Relaxed structures: P63/mmc BN(0001) on P-6m2 GaSe(0001)

7 cells of BN(0001) on 3 of GaSe(0001), with [5-4-10] along [1-100]; the film is strained by −1.6% and −1.6% in the plane and −1.1% along its normal. The learned potential PET-MAD placed the film on the substrate, for up to three pairs of terminations. DFT then relaxed up to 6 Å on each side of the interface, with the rest of the substrate held and the rest of the film rigid, and the same atoms of each slab alone.

The interface (42 B, 24 Ga, 42 N and 24 Se atoms), relaxed in r2SCAN+rVV10:
132
Lattice="0 6.5122 0 -5.6397 -3.2561 0 0 0 64" pbc="T T F"
Se -3.761 -2.167 7.716
Se -1.881 1.089 7.716
Se -0.001 4.345 7.716
Ga -3.762 0.003 8.878
Ga -0.002 0.003 8.878
Ga -1.882 3.259 8.878
Ga -3.759 0 11.319
Ga -5.639 3.256 11.319
Ga -1.879 3.256 11.319
Se -3.76 -2.171 12.48
Se -1.88 1.085 12.48
Se 0 4.341 12.48
Se -3.76 0 15.747
Se 0 0 15.747
Se -1.88 3.256 15.747
Ga -1.88 -1.085 16.904
Ga -3.76 2.171 16.904
Ga 0 2.171 16.904
Ga -1.88 -1.085 19.335
Ga -3.76 2.171 19.335
Ga 0 2.171 19.335
Se -3.76 0 20.493
Se 0 0 20.493
Se -1.88 3.256 20.493
Se -3.76 -2.171 23.76
Se -1.88 1.085 23.76
Se 0 4.341 23.76
Ga -3.76 0 24.918
Ga 0 0 24.918
Ga -1.88 3.256 24.918
Ga -3.76 0 27.35
Ga 0 0 27.35
Ga -1.88 3.256 27.35
Se -3.76 -2.171 28.508
Se -1.88 1.085 28.508
Se 0 4.341 28.508
Se -3.76 0 31.775
Se 0 0 31.775
Se -1.88 3.256 31.775
Ga -1.88 -1.085 32.927
Ga -3.76 2.17 32.928
Ga 0 2.171 32.928
Ga -1.881 -1.085 35.354
Ga -3.76 2.17 35.356
Ga -0.001 2.171 35.356
Se -3.76 -0.001 36.51
Se -1.88 3.259 36.51
Se 0 6.51 36.51
B -4.696 -1.549 39.905
B -2.278 -1.084 39.883
N -4.964 -0.153 39.904
N -2.546 0.312 39.899
B -3.889 0.777 39.888
N -0.13 0.777 39.932
B -1.472 1.242 39.931
N -4.158 2.172 39.875
B -5.501 2.638 39.892
N -1.741 2.637 39.94
B -3.083 3.102 39.895
B -0.667 3.567 39.91
N -3.353 4.498 39.872
N -0.935 4.963 39.881
N -4.71 -1.539 43.175
N -2.293 -1.074 43.174
B -4.978 -0.143 43.175
B -2.561 0.322 43.175
N -3.904 0.787 43.175
B -0.144 0.787 43.175
N -1.487 1.252 43.177
B -4.173 2.182 43.176
N -5.516 2.647 43.175
B -1.756 2.648 43.175
N -3.099 3.113 43.175
N -0.681 3.578 43.176
B -3.367 4.508 43.175
B -0.95 4.973 43.175
B -4.716 -1.525 46.418
B -2.299 -1.06 46.418
N -4.985 -0.129 46.418
N -2.568 0.336 46.418
B -3.911 0.801 46.418
N -0.151 0.801 46.418
B -1.494 1.266 46.418
N -4.179 2.196 46.418
B -5.522 2.662 46.418
N -1.762 2.662 46.418
B -3.105 3.127 46.418
B -0.688 3.592 46.418
N -3.374 4.522 46.418
N -0.957 4.987 46.418
N -4.716 -1.525 49.617
N -2.299 -1.06 49.617
B -4.985 -0.129 49.617
B -2.568 0.336 49.617
N -3.911 0.801 49.617
B -0.151 0.801 49.617
N -1.494 1.266 49.617
B -4.179 2.196 49.617
N -5.522 2.662 49.617
B -1.762 2.662 49.617
N -3.105 3.127 49.617
N -0.688 3.592 49.617
B -3.374 4.522 49.617
B -0.957 4.987 49.617
B -4.71 -1.524 52.92
B -2.293 -1.059 52.92
N -4.979 -0.128 52.922
N -2.562 0.337 52.922
B -3.904 0.802 52.92
N -0.145 0.802 52.922
B -1.487 1.267 52.92
N -4.173 2.198 52.922
B -5.516 2.663 52.92
N -1.756 2.663 52.922
B -3.099 3.128 52.92
B -0.682 3.593 52.92
N -3.367 4.524 52.922
N -0.95 4.989 52.922
N -4.717 -1.538 56.225
N -2.3 -1.073 56.225
B -4.986 -0.142 56.227
B -2.569 0.323 56.227
N -3.911 0.788 56.225
B -0.152 0.788 56.227
N -1.494 1.253 56.225
B -4.18 2.183 56.227
N -5.523 2.649 56.225
B -1.763 2.648 56.227
N -3.106 3.114 56.225
N -0.689 3.579 56.225
B -3.374 4.509 56.227
B -0.957 4.974 56.227

The strained slab of P63/mmc BN(0001) alone (42 B and 42 N atoms), relaxed in r2SCAN+rVV10:
84
Lattice="0 6.5122 0 -5.6397 -3.2561 0 0 0 30.24" pbc="T T F"
B -4.699 -1.505 6.914
B -2.282 -1.04 6.914
N -4.967 -0.11 6.916
N -2.55 0.356 6.916
B -3.893 0.821 6.914
N -0.133 0.821 6.916
B -1.476 1.286 6.914
N -4.162 2.216 6.916
B -5.504 2.681 6.914
N -1.745 2.681 6.916
B -3.087 3.146 6.914
B -0.67 3.612 6.914
N -3.356 4.542 6.916
N -0.939 5.007 6.916
N -4.716 -1.52 10.21
N -2.298 -1.055 10.21
B -4.984 -0.124 10.21
B -2.567 0.34 10.21
N -3.91 0.806 10.21
B -0.15 0.806 10.211
N -1.493 1.271 10.21
B -4.178 2.201 10.21
N -5.521 2.666 10.21
B -1.761 2.666 10.21
N -3.104 3.131 10.21
N -0.687 3.596 10.21
B -3.372 4.527 10.21
B -0.955 4.992 10.211
B -4.709 -1.506 13.517
B -2.292 -1.041 13.517
N -4.978 -0.111 13.517
N -2.561 0.354 13.517
B -3.904 0.819 13.517
N -0.144 0.819 13.517
B -1.487 1.284 13.517
N -4.172 2.215 13.517
B -5.515 2.68 13.517
N -1.755 2.68 13.517
B -3.098 3.145 13.517
B -0.681 3.61 13.517
N -3.367 4.541 13.517
N -0.95 5.006 13.517
N -4.709 -1.506 16.716
N -2.292 -1.041 16.716
B -4.978 -0.111 16.716
B -2.561 0.354 16.716
N -3.904 0.819 16.716
B -0.144 0.819 16.716
N -1.487 1.284 16.716
B -4.172 2.215 16.716
N -5.515 2.68 16.716
B -1.755 2.68 16.716
N -3.098 3.145 16.716
N -0.681 3.61 16.716
B -3.367 4.541 16.716
B -0.95 5.006 16.716
B -4.703 -1.505 20.019
B -2.286 -1.04 20.019
N -4.972 -0.11 20.021
N -2.555 0.356 20.021
B -3.897 0.821 20.019
N -0.138 0.821 20.021
B -1.48 1.286 20.019
N -4.166 2.216 20.021
B -5.509 2.681 20.019
N -1.749 2.681 20.021
B -3.092 3.146 20.019
B -0.675 3.611 20.019
N -3.36 4.542 20.021
N -0.943 5.007 20.021
N -4.71 -1.519 23.324
N -2.293 -1.054 23.324
B -4.979 -0.124 23.326
B -2.562 0.341 23.326
N -3.904 0.806 23.324
B -0.145 0.806 23.326
N -1.487 1.271 23.324
B -4.173 2.202 23.326
N -5.516 2.667 23.324
B -1.756 2.667 23.326
N -3.099 3.132 23.324
N -0.682 3.597 23.324
B -3.367 4.527 23.326
B -0.95 4.993 23.326

The interface (42 B, 24 Ga, 42 N and 24 Se atoms), relaxed in r2SCAN+rVV10:
132
Lattice="0 6.5122 0 -5.6397 -3.2561 0 0 0 64" pbc="T T F"
Se -3.761 0.003 7.715
Se -0.001 0.003 7.715
Se -1.881 3.259 7.715
Ga -1.882 -1.083 8.877
Ga -3.762 2.173 8.877
Ga -0.002 2.173 8.877
Ga -5.639 -1.085 11.318
Ga -3.759 2.171 11.318
Ga -1.879 5.427 11.318
Se -3.76 0 12.479
Se 0 0 12.479
Se -1.88 3.256 12.479
Se -3.76 -2.171 15.745
Se -1.88 1.085 15.745
Se 0 4.341 15.745
Ga -3.76 0 16.904
Ga 0 0 16.904
Ga -1.88 3.256 16.904
Ga -3.76 0 19.336
Ga 0 0 19.336
Ga -1.88 3.256 19.336
Se -3.76 -2.171 20.494
Se -1.88 1.085 20.494
Se 0 4.341 20.494
Se -3.76 0 23.761
Se 0 0 23.761
Se -1.88 3.256 23.761
Ga -1.88 -1.085 24.918
Ga -3.76 2.171 24.918
Ga 0 2.171 24.918
Ga -1.88 -1.085 27.349
Ga -3.76 2.171 27.349
Ga 0 2.171 27.349
Se -3.76 0 28.507
Se 0 0 28.507
Se -1.88 3.256 28.507
Se -3.76 -2.171 31.774
Se -1.88 1.085 31.774
Se 0 4.341 31.774
Ga -3.76 0 32.928
Ga 0 0 32.927
Ga -1.88 3.256 32.927
Ga -3.761 -0.001 35.355
Ga -1.881 3.254 35.354
Ga 0 6.51 35.355
Se -3.759 -2.171 36.509
Se -1.88 1.083 36.508
Se -0.003 4.339 36.511
B -3.24 -1.772 39.892
N -3.508 -0.377 39.875
B -4.851 0.089 39.894
N -1.091 0.088 39.9
B -2.434 0.554 39.889
B -0.017 1.018 39.904
N -5.119 1.484 39.939
N -2.703 1.95 39.903
B -4.046 2.415 39.933
N -0.285 2.414 39.871
B -1.629 2.879 39.884
N -4.315 3.81 39.934
N -1.897 4.275 39.881
B -0.822 5.205 39.908
N -3.259 -1.809 43.177
B -3.528 -0.414 43.177
N -4.871 0.052 43.175
B -1.111 0.052 43.177
N -2.454 0.517 43.176
N -0.037 0.982 43.176
B -5.139 1.447 43.176
B -2.722 1.912 43.177
N -4.065 2.377 43.178
B -0.305 2.377 43.176
N -1.648 2.842 43.175
B -4.334 3.773 43.177
B -1.916 4.238 43.177
N -0.842 5.168 43.177
B -3.266 -1.825 46.417
N -3.535 -0.429 46.417
B -4.878 0.036 46.417
N -1.118 0.036 46.417
B -2.461 0.501 46.417
B -0.044 0.966 46.417
N -5.146 1.431 46.417
N -2.729 1.897 46.417
B -4.072 2.362 46.417
N -0.312 2.362 46.417
B -1.655 2.827 46.417
N -4.341 3.757 46.417
N -1.924 4.222 46.417
B -0.849 5.152 46.417
N -3.266 -1.825 49.616
B -3.535 -0.429 49.616
N -4.878 0.036 49.616
B -1.118 0.036 49.616
N -2.461 0.501 49.616
N -0.044 0.966 49.616
B -5.146 1.431 49.616
B -2.729 1.897 49.616
N -4.072 2.362 49.616
B -0.312 2.362 49.616
N -1.655 2.827 49.616
B -4.341 3.757 49.616
B -1.924 4.222 49.616
N -0.849 5.152 49.616
B -3.26 -1.824 52.92
N -3.529 -0.428 52.921
B -4.871 0.037 52.92
N -1.112 0.037 52.921
B -2.454 0.502 52.92
B -0.037 0.967 52.92
N -5.14 1.433 52.921
N -2.723 1.898 52.921
B -4.066 2.363 52.92
N -0.306 2.363 52.921
B -1.649 2.828 52.92
N -4.334 3.758 52.921
N -1.917 4.224 52.921
B -0.843 5.154 52.92
N -3.267 -1.838 56.224
B -3.536 -0.442 56.227
N -4.878 0.023 56.224
B -1.119 0.023 56.227
N -2.461 0.488 56.224
N -0.044 0.953 56.224
B -5.147 1.418 56.227
B -2.73 1.883 56.227
N -4.073 2.349 56.224
B -0.313 2.349 56.227
N -1.656 2.814 56.224
B -4.341 3.744 56.227
B -1.924 4.209 56.227
N -0.85 5.139 56.224
